Relaxed structures from a DFT study of H on O's site in HfZrO4 (P-1)

They can include metastable forms and reference structures, such as a clean host or a free molecule. Learned potentials proposed many of the starting structures, and made any amorphous part.

A periodic cell (HHf24O95Zr24, charge -2, atomic moments summing to 0.7 μB), relaxed in r2SCAN:
144
Lattice="4.2063 -10.4216 -5.2528 -4.2767 -10.3946 5.2606 -6.9153 -0.0147 -10.4522" pbc="T T T"
Zr -3.554 -10.662 -14.183
O -2.446 -9.122 -12.983
O -4.316 -11.308 -12.259
O -4.302 -6.128 -12.263
Zr -0.911 -10.205 -11.919
Hf -3.109 -7.629 -11.564
Hf -3.156 -12.828 -11.55
O -4.891 -13.88 -11.268
O -4.845 -8.701 -11.273
O -6.751 -16.88 -10.568
O -6.726 -11.704 -10.572
O -6.707 -6.517 -10.572
O -6.699 -1.339 -10.56
O -1.607 -11.738 -10.544
O -2.08 -9.13 -10.312
O -3.891 -6.966 -9.664
O -3.925 -12.167 -9.647
Hf -5.52 -18.617 -9.35
Hf -5.639 -13.246 -9.36
Hf -5.605 -8.046 -9.373
Hf -0.48 -8.043 -9.353
Hf -5.593 -2.849 -9.367
Zr -2.731 -15.863 -8.952
Zr -7.825 -15.889 -8.923
Zr -2.726 -10.658 -8.926
Zr -7.854 -10.644 -8.923
Zr -2.696 -5.451 -8.946
Zr -7.833 -5.444 -8.927
O -4.466 -14.762 -8.663
O -4.451 -9.557 -8.652
O 0.69 -9.563 -8.663
O -4.442 -4.383 -8.671
O -6.276 -11.783 -7.971
O -1.125 -11.785 -7.954
O -6.24 -6.588 -7.958
O -1.116 -6.577 -7.956
O -6.26 -17.027 -7.932
O -6.227 -1.412 -7.929
O -6.762 -14.281 -7.704
O -1.632 -14.269 -7.73
O -6.759 -9.07 -7.729
O -1.613 -9.073 -7.712
O -6.735 -3.877 -7.716
O -3.444 -16.497 -7.018
O -8.537 -11.266 -6.961
O -3.435 -11.3 -7.017
O 1.698 -11.309 -7.033
O -3.418 -6.102 -7.02
O -8.508 -6.015 -6.993
Zr -5.181 -15.411 -6.732
Zr -5.193 -10.218 -6.716
Zr -0.028 -10.205 -6.745
Zr -5.144 -4.99 -6.737
Hf -2.3 -18.022 -6.32
Hf -7.386 -12.809 -6.277
Hf -2.279 -12.819 -6.305
Hf -7.373 -7.591 -6.321
Hf -2.258 -7.612 -6.301
O -9.183 -8.495 -6.169
O 1.158 -8.675 -6.055
O -4.009 -19.077 -5.959
O -9.126 -13.895 -6.017
O -3.984 -13.896 -6.026
O -3.961 -8.704 -6.022
O -3.958 -3.455 -6.048
O -0.727 -16.913 -5.351
O -5.797 -11.746 -5.398
O -5.839 -16.905 -5.312
O -0.701 -11.704 -5.339
O -5.786 -6.478 -5.34
O -0.684 -6.497 -5.346
O -6.313 -14.359 -5.093
O -1.177 -14.349 -5.113
O -6.303 -9.103 -5.141
O -1.154 -9.148 -5.105
O -6.275 -3.939 -5.099
O -1.141 -3.939 -5.12
O -3.041 -17.355 -4.395
O -8.137 -12.23 -4.372
O -3.025 -12.156 -4.41
O 2.116 -12.164 -4.431
H -9.235 -10.056 -4.437
O -8.096 -6.964 -4.407
O -3.01 -6.963 -4.412
O 2.126 -6.957 -4.439
O -2.978 -1.752 -4.41
Hf -4.793 -13.173 -4.116
Hf 0.4 -13.236 -4.148
Hf -4.751 -8.051 -4.136
Hf 0.425 -8.039 -4.149
Hf -4.699 -2.817 -4.129
Zr -1.86 -15.836 -3.698
Zr -1.831 -10.644 -3.698
Zr -7.343 -10.428 -3.654
Zr -1.809 -5.446 -3.713
O 1.551 -14.76 -3.459
O -3.586 -14.721 -3.416
O -3.552 -9.534 -3.418
O 1.598 -9.548 -3.444
O -3.538 -4.346 -3.43
O -0.259 -16.977 -2.737
O -5.341 -11.777 -2.669
O -0.237 -11.774 -2.733
O -5.348 -6.562 -2.723
O -0.229 -6.581 -2.737
O -0.763 -19.473 -2.497
O -5.9 -14.263 -2.477
O -0.744 -14.259 -2.49
O -0.719 -9.066 -2.495
O -5.879 -9.034 -2.488
O -0.706 -3.869 -2.501
O -2.565 -16.482 -1.78
O -2.541 -11.282 -1.776
O -2.528 -6.086 -1.782
O -7.67 -11.227 -1.711
Zr -4.293 -15.382 -1.504
Zr 0.84 -15.405 -1.511
Zr -4.323 -10.213 -1.533
Zr 0.872 -10.198 -1.53
Zr -4.267 -4.994 -1.504
Zr 0.888 -5.004 -1.533
Hf -1.365 -18.006 -1.072
Hf -6.499 -12.768 -1.084
Hf -1.377 -12.8 -1.076
Hf -1.374 -7.614 -1.079
Hf -1.336 -2.399 -1.081
O -3.098 -13.87 -0.784
O -3.09 -8.68 -0.792
O -3.068 -3.469 -0.8
O -4.93 -11.691 -0.065
O -0.357 -19.523 0.106
O -0.288 -14.33 0.129
O -5.414 -9.139 0.133
O -0.261 -9.14 0.111
O -0.256 -3.949 0.11
O -2.118 -12.167 0.841
O -2.108 -6.967 0.834
Hf -3.843 -13.235 1.123
Hf -3.835 -8.043 1.112
Zr -6.045 -10.632 1.567
O -2.67 -14.756 1.812
O -2.677 -9.566 1.808
O -4.471 -11.772 2.548
Zr -3.34 -10.162 3.807

A periodic cell (HHf24O95Zr24, atomic moments summing to 0.7 μB), relaxed in r2SCAN:
144
Lattice="4.2063 -10.4216 -5.2528 -4.2767 -10.3946 5.2606 -6.9153 -0.0147 -10.4522" pbc="T T T"
Zr -3.567 -10.645 -14.191
O -2.416 -9.066 -12.979
O -4.304 -11.294 -12.256
O -4.317 -6.097 -12.26
Zr -0.945 -10.236 -11.958
Hf -3.163 -12.824 -11.552
Hf -3.132 -7.597 -11.556
O -4.883 -13.889 -11.268
O -4.844 -8.682 -11.27
O -6.726 -16.914 -10.554
O -6.719 -11.701 -10.568
O -1.588 -11.702 -10.575
O -6.7 -6.5 -10.565
O -6.672 -1.312 -10.569
O -2.06 -9.15 -10.353
O -3.887 -6.955 -9.656
O -3.919 -17.407 -9.621
O -3.909 -12.168 -9.649
Hf -5.684 -18.44 -9.383
Hf -5.635 -13.234 -9.365
Hf -5.609 -8.029 -9.368
Hf -0.483 -8.037 -9.389
Hf -5.596 -2.836 -9.37
Zr -2.737 -15.858 -8.939
Zr -7.872 -15.839 -8.923
Zr -7.849 -10.635 -8.923
Zr -2.719 -10.646 -8.936
Zr -7.83 -5.442 -8.924
Zr -2.695 -5.438 -8.943
O -4.473 -14.759 -8.668
O -4.446 -9.545 -8.657
O 0.682 -9.549 -8.687
O -4.422 -4.339 -8.658
O -1.132 -11.781 -7.967
O -1.113 -6.575 -7.972
O -6.301 -16.97 -7.946
O -6.263 -11.77 -7.949
O -6.243 -6.569 -7.948
O -6.204 -1.38 -7.937
O -6.773 -14.257 -7.716
O -1.634 -14.27 -7.731
O -6.75 -9.057 -7.709
O -1.622 -9.062 -7.734
O -6.739 -3.864 -7.715
O 1.692 -11.295 -7.053
O -3.454 -16.493 -7.016
O -8.572 -11.297 -7.011
O -3.436 -11.292 -7.019
O -8.563 -6.105 -6.998
O -3.416 -6.084 -7.02
Zr -0.036 -10.196 -6.761
Zr -5.188 -15.397 -6.744
Zr -5.166 -10.191 -6.74
Zr -5.15 -4.989 -6.74
Hf -2.288 -18.01 -6.316
Hf -7.407 -12.8 -6.301
Hf -2.263 -12.809 -6.315
Hf -7.379 -7.602 -6.285
Hf -2.25 -7.601 -6.316
O 1.144 -8.666 -6.062
O -4.011 -19.092 -6.044
O -9.117 -13.882 -6.003
O -3.988 -13.88 -6.034
O -3.976 -8.672 -6.029
O -3.959 -3.455 -6.041
O -9.074 -8.717 -5.943
O -5.844 -16.894 -5.326
O -0.717 -16.898 -5.348
O -5.823 -11.696 -5.329
O -0.695 -11.693 -5.346
O -5.814 -6.492 -5.33
O -0.685 -6.484 -5.35
O -6.313 -14.337 -5.097
O -1.174 -14.339 -5.115
O -6.301 -9.14 -5.09
O -1.162 -9.135 -5.116
O -6.271 -3.931 -5.098
O -1.148 -3.922 -5.125
O -3.038 -17.363 -4.419
O -3.019 -12.155 -4.417
O 2.127 -12.155 -4.437
O -8.17 -12.115 -4.406
O -3.003 -6.948 -4.415
O 2.126 -6.939 -4.449
O -2.998 -1.728 -4.444
Hf -4.733 -13.239 -4.136
Hf 0.405 -13.226 -4.149
Hf -4.722 -8.019 -4.126
Hf 0.418 -8.026 -4.15
Hf -4.705 -2.822 -4.127
Zr -1.841 -15.839 -3.708
Zr -6.9 -10.661 -3.695
Zr -1.821 -10.634 -3.709
Zr -1.803 -5.429 -3.71
O -3.576 -14.745 -3.428
O 1.565 -14.746 -3.437
O -3.558 -9.537 -3.426
O 1.605 -9.517 -3.438
O -3.534 -4.328 -3.427
H -8.61 -9.466 -3.325
O -0.258 -16.972 -2.73
O -5.369 -11.768 -2.715
O -0.231 -11.764 -2.734
O -5.35 -6.561 -2.709
O -0.222 -6.563 -2.735
O -0.763 -19.462 -2.511
O -0.743 -14.256 -2.499
O -5.875 -14.249 -2.475
O -5.867 -9.05 -2.483
O -0.719 -9.057 -2.499
O -0.712 -3.847 -2.503
O -2.564 -16.476 -1.789
O -2.542 -11.28 -1.789
O -7.692 -11.249 -1.816
O -2.524 -6.079 -1.789
Zr -4.293 -15.387 -1.499
Zr 0.837 -15.393 -1.522
Zr -4.272 -10.176 -1.504
Zr 0.876 -10.186 -1.53
Zr -4.255 -4.98 -1.502
Zr 0.87 -4.983 -1.526
Hf -1.4 -18.004 -1.089
Hf -6.516 -12.788 -1.064
Hf -1.374 -12.793 -1.083
Hf -1.352 -7.594 -1.084
Hf -1.341 -2.383 -1.084
O -3.099 -13.865 -0.794
O -3.073 -8.668 -0.791
O -3.06 -3.459 -0.795
O -4.946 -11.678 -0.099
O -0.368 -19.505 0.087
O -0.288 -14.333 0.116
O -5.398 -9.12 0.132
O -0.257 -9.126 0.117
O -0.254 -3.932 0.114
O -2.13 -12.135 0.815
O -2.107 -6.939 0.815
Hf -3.849 -13.212 1.107
Hf -3.83 -8.01 1.106
Zr -6.067 -10.615 1.544
O -2.685 -14.722 1.817
O -2.651 -9.505 1.832
O -4.484 -11.749 2.52
Zr -3.389 -10.182 3.746

A periodic cell (HHf12O47Zr12, charge -1), relaxed in r2SCAN:
72
Lattice="-6.0065 5.1987 -5.2178 -6.0416 -5.2094 -5.2139 -3.3502 0.0228 10.493" pbc="T T T"
O -8.527 -0.81 -7.015
Zr -10.225 0.238 -6.663
Hf -7.358 -2.372 -6.314
Hf -7.355 2.819 -6.302
O -9.063 1.755 -5.966
O -10.94 -1.281 -5.288
O -6.428 -3.846 -5.143
O -6.25 1.271 -5.086
O -11.385 1.306 -5.033
O -8.143 -1.688 -4.424
O -8.076 3.487 -4.383
Hf -9.82 -2.805 -4.111
Hf -9.78 2.406 -4.074
Zr -6.885 -0.248 -3.685
Zr -12.057 -0.2 -3.641
O -8.624 0.886 -3.377
O -5.333 -1.391 -2.699
O -10.466 -1.341 -2.687
O -5.283 3.817 -2.697
O -5.757 -3.87 -2.47
O -5.821 1.345 -2.464
O -10.933 1.377 -2.427
O -7.635 -0.891 -1.76
O -2.493 -0.846 -1.772
O -7.584 4.346 -1.775
O -12.75 -0.836 -1.694
Zr -9.353 0.229 -1.469
Zr -4.233 0.222 -1.501
Zr -14.486 0.253 -1.364
Hf -6.441 2.83 -1.054
Hf -6.437 -2.38 -1.044
O -8.168 1.753 -0.755
O -3.082 1.794 -0.832
O -8.151 -3.469 -0.742
O -10.015 -1.268 -0.08
O -4.885 -1.264 -0.078
O -10.503 1.304 0.178
O -5.36 1.282 0.152
O -12.329 -1.746 0.898
O -7.211 -1.715 0.853
H -13.874 0.344 0.927
O -7.202 3.485 0.858
Hf -8.934 -2.807 1.147
Hf -8.921 2.412 1.147
Zr -0.791 -0.187 1.512
Zr -11.173 -0.18 1.59
Zr -6.02 -0.198 1.564
O -7.745 0.899 1.844
O -2.579 0.921 1.82
O -7.765 -4.303 1.878
O -9.577 -1.327 2.546
O -4.422 -1.327 2.536
O -9.548 3.872 2.554
O -10.077 -3.822 2.772
O -10.043 1.38 2.791
O -4.906 1.381 2.765
O -6.714 -0.817 3.496
Zr -3.303 0.248 3.721
Zr -8.472 0.245 3.778
Hf -5.558 -2.35 4.197
Hf -5.543 2.838 4.19
O -7.317 -3.347 4.414
O -7.274 1.775 4.466
O -3.971 -1.245 5.148
O -9.149 3.887 5.145
O -9.14 -1.238 5.163
O -4.454 1.301 5.373
O -6.272 -1.774 6.116
Hf -8.006 -2.933 6.361
Hf -8.028 2.402 6.375
Zr -5.121 -0.205 6.79
O -6.88 0.863 7.051

A periodic cell (HHf12O47Zr12, charge -2, atomic moments summing to 0.7 μB), relaxed in r2SCAN:
72
Lattice="-6.0065 5.1987 -5.2178 -6.0416 -5.2094 -5.2139 -3.3502 0.0228 10.493" pbc="T T T"
O -8.576 -0.885 -7.11
Zr -10.272 0.281 -6.868
Hf -7.372 -2.378 -6.325
Hf -7.354 2.81 -6.277
O -8.976 1.681 -5.907
O -10.943 -1.26 -5.301
O -6.381 -3.891 -5.191
O -11.392 1.318 -5.089
O -6.24 1.257 -5.084
O -8.142 -1.703 -4.449
O -8.076 3.487 -4.398
Hf -9.839 -2.805 -4.128
Hf -9.768 2.378 -4.119
Zr -12.033 -0.205 -3.689
Zr -6.907 -0.243 -3.687
O -8.617 0.895 -3.345
O -10.461 -1.349 -2.699
O -5.348 -1.345 -2.709
O -5.322 3.753 -2.685
O -6.011 -3.799 -2.514
O -5.828 1.319 -2.46
O -10.945 1.354 -2.451
O -12.771 -0.885 -1.766
O -7.666 -0.908 -1.781
O -2.509 -0.884 -1.794
O -7.615 4.325 -1.776
Zr -9.36 0.225 -1.466
Zr -4.236 0.216 -1.505
Zr -14.499 0.229 -1.42
Hf -6.441 -2.383 -1.053
Hf -6.439 2.833 -1.06
O -3.074 1.77 -0.828
O -8.179 -3.475 -0.745
O -8.162 1.733 -0.747
O -10.035 -1.279 -0.08
O -4.878 -1.267 -0.086
O -5.366 1.279 0.142
O -10.496 1.298 0.168
O -12.382 -1.736 0.819
O -7.237 -1.701 0.828
O -7.219 3.495 0.84
Hf -8.944 -2.82 1.121
Hf -8.922 2.399 1.139
Zr -0.774 -0.182 1.515
Zr -11.163 -0.221 1.575
Zr -6.021 -0.223 1.555
O -7.743 0.893 1.843
O -2.629 0.907 1.801
O -7.743 -4.278 1.875
H -12.655 1.298 2.127
O -9.557 -1.342 2.539
O -4.438 -1.348 2.527
O -9.551 3.876 2.533
O -10.078 -3.828 2.751
O -10.036 1.388 2.786
O -4.941 1.367 2.753
O -6.762 -0.9 3.455
Zr -3.312 0.238 3.698
Zr -8.494 0.223 3.759
Hf -5.569 -2.373 4.193
Hf -5.57 2.826 4.171
O -7.254 -3.494 4.527
O -7.263 1.714 4.465
O -3.993 -1.269 5.133
O -9.098 3.891 5.142
O -9.13 -1.288 5.174
O -4.466 1.282 5.362
O -6.32 -1.735 6.075
Hf -8.073 -2.894 6.387
Hf -8.033 2.381 6.363
Zr -5.132 -0.224 6.774
O -6.853 0.886 7.075

A periodic cell (HHf24O95Zr24, charge -2, atomic moments summing to 0.8 μB), relaxed in r2SCAN:
144
Lattice="4.2063 -10.4216 -5.2528 -4.2767 -10.3946 5.2606 -6.9153 -0.0147 -10.4522" pbc="T T T"
Zr -3.493 -10.628 -14.184
O -2.67 -9.036 -13.006
O -4.32 -11.308 -12.258
O -4.323 -6.104 -12.27
Zr -0.93 -10.145 -12.137
Hf -3.143 -12.806 -11.553
Hf -3.116 -7.605 -11.558
O -4.874 -13.898 -11.259
O -4.863 -8.674 -11.26
O -6.739 -16.904 -10.553
O -6.722 -11.699 -10.57
O -1.596 -11.699 -10.568
O -6.703 -6.503 -10.567
O -6.667 -1.34 -10.585
O -2.06 -9.108 -10.37
O -3.919 -12.153 -9.653
O -3.894 -6.943 -9.653
O -3.917 -17.373 -9.642
Hf -5.629 -13.23 -9.368
Hf -0.462 -8.053 -9.396
Hf -5.606 -8.035 -9.37
Hf -5.6 -2.855 -9.372
Hf -5.661 -18.523 -9.327
Zr -2.696 -10.635 -8.977
Zr -7.856 -15.857 -8.923
Zr -2.739 -15.861 -8.945
Zr -7.847 -10.633 -8.921
Zr -7.825 -5.446 -8.919
Zr -2.687 -5.446 -8.946
O -4.459 -14.742 -8.655
O -4.439 -9.543 -8.664
O -4.419 -4.351 -8.656
O 0.71 -9.534 -8.638
O -6.261 -11.766 -7.956
O -1.12 -11.766 -7.966
O -1.105 -6.57 -7.964
O -6.29 -16.956 -7.932
O -6.241 -6.581 -7.945
O -6.237 -1.465 -7.923
O -6.768 -14.258 -7.718
O -1.636 -14.255 -7.733
O -6.746 -9.064 -7.708
O -1.614 -9.065 -7.741
O -6.742 -3.905 -7.705
O 1.692 -11.305 -7.052
O -3.452 -16.498 -7.016
O -8.57 -11.299 -7.008
O -3.428 -11.291 -7.038
O -8.567 -6.115 -7.008
O -3.411 -6.09 -7.022
Zr -0.027 -10.19 -6.753
Zr -5.188 -15.4 -6.743
Zr -5.158 -10.193 -6.741
Zr -5.147 -4.992 -6.739
Hf -2.291 -18.011 -6.298
Hf -7.411 -12.803 -6.3
Hf -2.266 -12.798 -6.32
Hf -7.38 -7.602 -6.276
Hf -2.241 -7.6 -6.319
O 1.143 -8.654 -6.061
O -9.118 -13.902 -6.018
O -3.985 -13.876 -6.031
O -3.962 -8.676 -6.029
O -3.953 -3.463 -6.043
O -3.916 -19.128 -5.922
O -9.056 -8.715 -5.935
O -0.687 -6.478 -5.351
O -5.825 -16.888 -5.317
O -0.708 -16.893 -5.344
O -5.826 -11.694 -5.344
O -0.694 -11.694 -5.346
O -5.801 -6.489 -5.333
O -6.309 -14.34 -5.1
O -1.17 -14.33 -5.116
O -6.285 -9.122 -5.093
O -1.162 -9.134 -5.118
O -6.266 -3.935 -5.098
O -1.146 -3.919 -5.127
O -2.996 -1.714 -4.454
O -3.03 -17.33 -4.398
O -8.171 -12.173 -4.428
O 2.133 -12.159 -4.448
O -3.025 -12.14 -4.426
O -3.002 -6.943 -4.42
O 2.117 -6.936 -4.45
Hf -4.748 -13.22 -4.137
Hf 0.428 -13.218 -4.149
Hf -4.723 -8.02 -4.122
Hf 0.426 -8.038 -4.146
Hf -4.715 -2.793 -4.147
Zr -1.835 -15.822 -3.703
Zr -6.964 -10.643 -3.688
Zr -1.816 -10.636 -3.705
Zr -1.809 -5.423 -3.714
O 1.574 -9.544 -3.456
O -3.571 -14.72 -3.423
O 1.567 -14.748 -3.435
O -3.542 -9.529 -3.426
O -3.534 -4.312 -3.431
H -8.435 -9.11 -3.113
O -0.256 -16.969 -2.729
O -5.35 -11.756 -2.715
O -0.238 -11.771 -2.735
O -0.227 -6.566 -2.738
O -5.346 -6.541 -2.721
O -0.757 -19.459 -2.507
O -0.736 -14.255 -2.49
O -5.878 -14.244 -2.482
O -0.731 -9.055 -2.498
O -5.833 -9.024 -2.473
O -0.713 -3.849 -2.508
O -7.706 -11.288 -1.86
O -2.563 -16.459 -1.786
O -2.542 -11.284 -1.794
O -2.53 -6.08 -1.794
Zr -4.293 -15.379 -1.502
Zr 0.842 -15.396 -1.508
Zr -4.281 -10.176 -1.51
Zr 0.895 -10.184 -1.545
Zr -4.263 -4.974 -1.509
Zr 0.873 -4.992 -1.535
Hf -1.389 -17.995 -1.084
Hf -6.521 -12.767 -1.082
Hf -1.37 -12.789 -1.082
Hf -1.355 -7.596 -1.085
Hf -1.339 -2.381 -1.077
O -3.097 -13.858 -0.792
O -3.064 -8.675 -0.783
O -3.058 -3.468 -0.796
O -4.943 -11.678 -0.098
O -0.395 -19.499 0.051
O -0.288 -14.326 0.123
O -5.377 -9.121 0.146
O -0.266 -9.126 0.119
O -0.257 -3.945 0.11
O -2.135 -12.126 0.814
O -2.11 -6.937 0.811
Hf -3.85 -13.212 1.107
Hf -3.824 -8.017 1.116
Zr -6.058 -10.614 1.551
O -2.682 -14.723 1.807
O -2.639 -9.496 1.855
O -4.481 -11.749 2.52
Zr -3.38 -10.174 3.785

A periodic cell (HHf12O47Zr12, charge -2, atomic moments summing to 0.8 μB), relaxed in r2SCAN:
72
Lattice="-6.0065 5.1987 -5.2178 -6.0416 -5.2094 -5.2139 -3.3502 0.0228 10.493" pbc="T T T"
O -8.546 -0.8 -7.085
Zr -10.29 0.214 -6.794
Hf -7.376 -2.37 -6.359
Hf -7.364 2.817 -6.312
O -9.058 1.732 -5.998
O -10.947 -1.245 -5.326
O -6.449 -3.853 -5.204
O -11.406 1.305 -5.095
O -6.266 1.255 -5.113
O -8.152 -1.686 -4.467
O -8.076 3.482 -4.413
Hf -9.831 -2.806 -4.146
Hf -9.783 2.395 -4.137
Zr -12.065 -0.196 -3.684
Zr -6.913 -0.234 -3.713
O -8.645 0.888 -3.399
O -5.357 -1.361 -2.731
O -10.474 -1.348 -2.725
O -5.299 3.774 -2.69
O -5.847 -3.807 -2.476
O -5.845 1.335 -2.49
O -10.964 1.37 -2.484
O -7.666 -0.884 -1.792
O -2.514 -0.855 -1.805
O -7.589 4.358 -1.782
O -12.759 -0.841 -1.746
Zr -9.385 0.233 -1.493
Zr -4.248 0.224 -1.535
Zr -14.517 0.23 -1.404
Hf -6.46 -2.362 -1.066
Hf -6.461 2.824 -1.078
O -3.101 1.805 -0.872
O -8.186 -3.453 -0.779
O -8.186 1.76 -0.791
O -10.041 -1.276 -0.109
O -4.897 -1.257 -0.108
O -10.528 1.312 0.117
O -5.371 1.291 0.119
O -12.365 -1.755 0.831
O -7.232 -1.72 0.827
O -7.206 3.461 0.844
Hf -8.956 -2.817 1.11
Hf -8.946 2.397 1.117
Zr -11.127 -0.206 1.544
Zr -6.032 -0.208 1.543
Zr -0.762 -0.169 1.486
O -7.781 -4.306 1.839
O -7.774 0.873 1.799
O -2.598 0.938 1.787
H -12.717 1.192 2.03
O -9.544 -1.351 2.537
O -4.42 -1.339 2.502
O -9.563 3.872 2.525
O -10.102 -3.83 2.731
O -4.933 1.375 2.725
O -10.07 1.402 2.757
O -6.732 -0.842 3.456
Zr -8.508 0.233 3.728
Zr -3.317 0.243 3.68
Hf -5.576 -2.359 4.166
Hf -5.581 2.829 4.154
O -7.296 -3.416 4.447
O -7.291 1.755 4.425
O -3.987 -1.253 5.119
O -9.13 3.872 5.128
O -9.13 -1.278 5.16
O -4.473 1.287 5.331
O -6.313 -1.757 6.074
Hf -8.086 -2.897 6.309
Hf -8.033 2.398 6.332
Zr -5.141 -0.213 6.751
O -6.897 0.858 7.024

A periodic cell (HHf12O47Zr12, charge +1), relaxed in HSE06:
72
Lattice="-6.0065 5.1987 -5.2178 -6.0416 -5.2094 -5.2139 -3.3502 0.0228 10.493" pbc="T T T"
O -8.555 -0.852 -7.074
Zr -10.279 0.177 -6.673
Hf -7.387 -2.4 -6.311
Hf -7.357 2.808 -6.312
O -9.091 1.722 -6.058
O -10.927 -1.274 -5.304
O -6.292 -3.932 -5.104
O -11.395 1.263 -5.079
O -6.25 1.261 -5.109
O -8.115 -1.713 -4.43
O -8.098 3.462 -4.416
Hf -9.832 -2.821 -4.104
Hf -9.829 2.394 -4.118
Zr -12.059 -0.223 -3.654
Zr -6.938 -0.201 -3.69
O -8.647 0.882 -3.4
O -10.478 -1.347 -2.691
O -5.359 -1.319 -2.723
O -5.305 3.884 -2.723
O -5.701 -3.849 -2.523
O -10.948 1.349 -2.452
O -5.815 1.365 -2.486
O -12.797 -0.892 -1.775
O -7.662 -0.881 -1.795
O -2.519 -0.859 -1.796
O -7.625 4.33 -1.802
Zr -14.508 0.215 -1.46
Zr -9.368 0.224 -1.492
Zr -4.241 0.227 -1.51
Hf -6.465 -2.377 -1.068
Hf -6.466 2.814 -1.063
O -8.169 -3.495 -0.769
O -8.187 1.733 -0.771
O -3.063 1.753 -0.806
O -10.017 -1.276 -0.072
O -4.902 -1.269 -0.106
O -5.362 1.273 0.143
O -10.501 1.257 0.17
O -12.369 -1.651 0.844
O -7.213 -1.719 0.817
O -7.208 3.488 0.824
Hf -8.921 -2.832 1.118
Hf -8.924 2.4 1.126
Zr -6.027 -0.216 1.55
Zr -0.906 -0.23 1.511
Zr -11.073 -0.254 1.554
O -2.594 0.895 1.827
O -7.746 -4.304 1.878
H -12.839 0.89 1.891
O -7.742 0.888 1.861
O -9.583 -1.344 2.536
O -4.455 -1.34 2.515
O -9.573 3.862 2.539
O -10.07 -3.85 2.778
O -10.068 1.345 2.768
O -4.915 1.35 2.761
O -6.774 -0.894 3.466
Zr -3.345 0.222 3.725
Zr -8.46 0.249 3.754
Hf -5.583 -2.396 4.185
Hf -5.559 2.83 4.168
O -7.274 1.741 4.477
O -7.279 -3.53 4.554
O -4.028 -1.268 5.137
O -9.129 -1.273 5.163
O -9.133 3.95 5.157
O -4.46 1.281 5.373
O -6.318 -1.771 6.125
Hf -8.106 -2.728 6.331
Hf -8.035 2.414 6.36
Zr -5.14 -0.202 6.791
O -6.85 0.903 7.074

A periodic cell (HHf12O47Zr12, net moment 1 μB), relaxed in HSE06:
72
Lattice="-6.0065 5.1987 -5.2178 -6.0416 -5.2094 -5.2139 -3.3502 0.0228 10.493" pbc="T T T"
O -8.576 -0.824 -7.1
Zr -10.291 0.194 -6.671
Hf -7.394 -2.388 -6.325
Hf -7.365 2.816 -6.302
O -9.082 1.713 -6.018
O -10.942 -1.255 -5.298
O -6.408 -3.876 -5.173
O -11.389 1.278 -5.054
O -6.254 1.258 -5.102
O -8.144 -1.68 -4.454
O -8.079 3.483 -4.415
Hf -9.828 -2.821 -4.11
Hf -9.796 2.404 -4.107
Zr -6.923 -0.223 -3.693
Zr -12.063 -0.214 -3.643
O -8.633 0.892 -3.381
O -10.482 -1.345 -2.69
O -5.374 -1.344 -2.717
O -5.293 3.843 -2.69
O -5.754 -3.849 -2.459
O -5.825 1.346 -2.482
O -10.939 1.355 -2.442
O -12.798 -0.889 -1.759
O -7.676 -0.895 -1.798
O -2.53 -0.868 -1.806
O -7.616 4.33 -1.798
Zr -9.364 0.227 -1.494
Zr -4.246 0.222 -1.519
Zr -14.518 0.226 -1.429
Hf -6.462 -2.37 -1.057
Hf -6.468 2.82 -1.065
O -8.169 -3.491 -0.753
O -8.188 1.729 -0.758
O -3.093 1.772 -0.825
O -10.028 -1.27 -0.073
O -4.902 -1.26 -0.096
O -5.369 1.276 0.143
O -10.505 1.265 0.177
O -12.362 -1.668 0.847
O -7.226 -1.705 0.824
O -7.209 3.491 0.832
Hf -8.928 -2.839 1.12
Hf -8.927 2.406 1.136
Zr -0.82 -0.187 1.508
Zr -11.095 -0.24 1.553
Zr -6.032 -0.211 1.555
O -2.579 0.931 1.833
O -7.747 -4.298 1.89
O -7.743 0.897 1.863
H -12.802 0.981 1.941
O -9.595 -1.331 2.526
O -4.454 -1.331 2.519
O -9.577 3.871 2.543
O -10.079 -3.838 2.755
O -10.062 1.35 2.774
O -4.916 1.352 2.756
O -6.777 -0.886 3.453
Zr -3.32 0.227 3.708
Zr -8.471 0.243 3.762
Hf -5.584 -2.375 4.191
Hf -5.563 2.825 4.167
O -7.28 -3.501 4.511
O -7.274 1.732 4.48
O -4.009 -1.263 5.136
O -9.124 3.912 5.148
O -9.143 -1.263 5.151
O -4.462 1.279 5.362
O -6.321 -1.754 6.095
Hf -8.106 -2.841 6.327
Hf -8.039 2.409 6.364
Zr -5.15 -0.214 6.779
O -6.859 0.899 7.072
